Relaxed crystal structures

SrO2 (I4/mmm), relaxed in HSEsol:
{"group": "I4/mmm", "cell": {"a": 3.502, "c": 6.556}, "sites": [["Sr", "2a", 0, 0, 0], ["O", "4e", 0, 0, 0.3893]]}
